Relaxed surfaces of MnCuGe2Co (P3m1)

Miller indices refer to the conventional cell with roughly a = 4.0 Å, c = 5.2 Å. A slab's termination, or an adsorbate's site, needn't be the most stable one. Unless it was free, the lattice is the bulk crystal's, which may come from another functional.

A (0001) slab (8 Co, 8 Cu, 16 Ge and 8 Mn atoms, net moment 0.2 μB), relaxed in r2SCAN with the first 22 atoms held:
40
Lattice="4.0227 0 0 0 6.9675 0 0 0 34.3586" pbc="T T F"
Cu 0 0 12.16
Cu 2.011 3.484 12.16
Ge 2.011 1.161 13.457
Ge 0 4.645 13.457
Co 0 2.322 13.584
Co 2.011 5.806 13.584
Mn 0 0 14.71
Mn 2.011 3.484 14.71
Ge 0 2.322 16.092
Ge 2.011 5.806 16.092
Cu 0 0 17.179
Cu 2.011 3.484 17.179
Ge 2.011 1.161 18.477
Ge 0 4.645 18.477
Co 0 2.322 18.604
Co 2.011 5.806 18.604
Mn 0 0 19.73
Mn 2.011 3.484 19.73
Ge 0 2.322 21.112
Ge 2.011 5.806 21.112
Cu 0 0 22.199
Cu 2.011 3.484 22.199
Cu 0 6.966 7.372
Ge 2.011 1.22 8.139
Ge 0 4.62 8.253
Co 0 2.28 8.744
Co 2.011 5.843 8.69
Mn 2.011 3.484 9.543
Mn 0 6.963 9.745
Ge 0 2.341 11.07
Ge 2.011 5.783 11.06
Ge 2.011 1.128 23.521
Co 0 2.326 23.601
Ge 0 4.686 23.649
Co 2.011 5.806 23.577
Mn 2.011 3.416 24.697
Mn 0 0.085 24.947
Ge 2.011 5.787 26.083
Ge 0 2.407 26.191
Cu 2.011 3.552 27.051

A (0001) slab (4 Co, 4 Cu, 8 Ge and 4 Mn atoms, net moment 0.5 μB), relaxed in r2SCAN with the first 10 atoms held:
20
Lattice="4.0227 0 0 -2.0113 3.4837 0 0 0 33.0612" pbc="T T F"
Ge 2.011 1.161 12.16
Co 0 2.322 12.287
Mn 0 0 13.413
Ge 0 2.322 14.795
Cu 0 0 15.882
Ge 2.011 1.161 17.179
Co 0 2.322 17.307
Mn 0 0 18.432
Ge 0 2.322 19.814
Cu 0 0 20.902
Ge 2.011 1.161 7.12
Co 0 2.322 7.533
Mn 0 0 8.303
Ge 0 2.322 9.816
Cu 0 0 10.868
Ge 2.011 1.161 22.254
Co 0 2.322 22.332
Mn 0 0 23.452
Ge 0 2.322 24.904
Cu 0 0 25.794

A (10-12) slab (12 Co, 12 Cu, 24 Ge and 12 Mn atoms), relaxed in r2SCAN with the first 20 atoms held:
60
Lattice="4.0227 0 0 0 17.1747 0 0 0 25.039" pbc="T T F"
Co 2.011 4.243 11.214
Ge 0 8.535 11.213
Co 2.011 12.83 11.214
Ge 0 17.123 11.213
Cu 2.011 1.525 11.416
Mn 0 5.843 11.449
Cu 2.011 10.113 11.416
Mn 0 14.43 11.449
Ge 0 3.226 11.79
Ge 0 11.813 11.79
Ge 2.011 5.709 13.249
Ge 2.011 14.296 13.249
Co 0 1.416 13.251
Co 0 10.004 13.251
Mn 2.011 3.016 13.485
Cu 0 7.286 13.452
Mn 2.011 11.604 13.485
Cu 0 15.874 13.452
Ge 2.011 0.4 13.826
Ge 2.011 8.987 13.826
Ge 0 5.584 7.16
Ge 0 14.171 7.16
Co 2.011 1.301 7.349
Mn 0 2.865 7.314
Co 2.011 9.889 7.349
Mn 0 11.453 7.314
Ge 0 0.126 7.424
Cu 2.011 7.096 7.396
Ge 0 8.713 7.424
Cu 2.011 15.683 7.396
Ge 2.011 2.803 9.13
Ge 2.011 11.39 9.13
Co 0 7.07 9.209
Co 0 15.658 9.209
Mn 2.011 0.081 9.413
Cu 0 4.341 9.406
Mn 2.011 8.669 9.413
Cu 0 12.928 9.406
Ge 2.011 6.009 9.682
Ge 2.011 14.596 9.682
Ge 0 2.948 15.209
Ge 0 11.535 15.209
Co 2.011 7.178 15.273
Co 2.011 15.765 15.273
Cu 2.011 4.52 15.455
Cu 2.011 13.107 15.455
Mn 0 0.186 15.562
Mn 0 8.773 15.562
Ge 0 6.203 16.026
Ge 0 14.791 16.026
Co 0 4.231 17.169
Co 0 12.819 17.169
Ge 2.011 0.1 17.386
Ge 2.011 8.687 17.386
Cu 0 1.741 17.494
Cu 0 10.328 17.494
Mn 2.011 5.991 17.661
Mn 2.011 14.578 17.661
Ge 2.011 3.332 17.873
Ge 2.011 11.919 17.873

A (10-11) slab (8 Co, 8 Cu, 16 Ge and 8 Mn atoms), relaxed in r2SCAN with the first 20 atoms held:
40
Lattice="4.0227 0 0 0 12.2202 0 0 0 24.608" pbc="T T F"
Mn 0 4.088 10.002
Mn 2.011 10.198 10.002
Co 2.011 2.501 10.314
Co 0 8.611 10.314
Ge 0 1.734 11.196
Ge 2.011 7.845 11.196
Cu 2.011 0.006 11.41
Cu 0 6.117 11.41
Ge 2.011 4.561 11.744
Ge 0 10.671 11.744
Mn 2.011 2.102 12.864
Mn 0 8.212 12.864
Co 0 0.515 13.176
Co 2.011 6.625 13.176
Ge 0 5.858 14.058
Ge 2.011 11.968 14.058
Cu 2.011 4.13 14.272
Cu 0 10.24 14.272
Ge 0 2.575 14.606
Ge 2.011 8.685 14.606
Mn 2.011 5.9 7.254
Mn 0 12.01 7.254
Co 0 4.525 7.645
Co 2.011 10.635 7.645
Ge 2.011 3.448 8.099
Ge 0 9.558 8.099
Cu 0 1.984 8.575
Cu 2.011 8.094 8.575
Ge 2.011 0.48 8.791
Ge 0 6.59 8.791
Mn 0 0.102 15.789
Mn 2.011 6.212 15.789
Co 0 4.683 16.084
Co 2.011 10.793 16.084
Ge 2.011 3.78 16.912
Ge 0 9.89 16.912
Cu 0 2.275 17.043
Cu 2.011 8.385 17.043
Ge 2.011 0.769 17.254
Ge 0 6.879 17.254

A (10-10) slab (6 Co, 6 Cu, 12 Ge and 6 Mn atoms), relaxed in r2SCAN with the first 10 atoms held:
30
Lattice="4.0227 0 0 0 10.0393 0 0 0 23.5699" pbc="T T F"
Cu 2.011 2.426 10.624
Mn 2.011 4.976 10.624
Cu 2.011 7.445 10.624
Mn 2.011 9.996 10.624
Ge 0 1.339 11.785
Co 0 3.85 11.785
Ge 0 6.358 11.785
Co 0 8.87 11.785
Ge 2.011 3.723 12.946
Ge 2.011 8.743 12.946
Mn 0 4.864 7.171
Mn 0 9.884 7.171
Cu 0 2.371 7.502
Cu 0 7.391 7.502
Ge 2.011 1.27 8.074
Ge 2.011 6.289 8.074
Co 2.011 3.807 8.31
Co 2.011 8.827 8.31
Ge 0 3.729 9.503
Ge 0 8.749 9.503
Cu 0 2.42 14.044
Cu 0 7.44 14.044
Mn 0 4.956 14.159
Mn 0 9.976 14.159
Ge 2.011 1.319 15.104
Ge 2.011 6.339 15.104
Co 2.011 3.804 15.294
Co 2.011 8.824 15.294
Ge 0 3.597 16.434
Ge 0 8.616 16.434
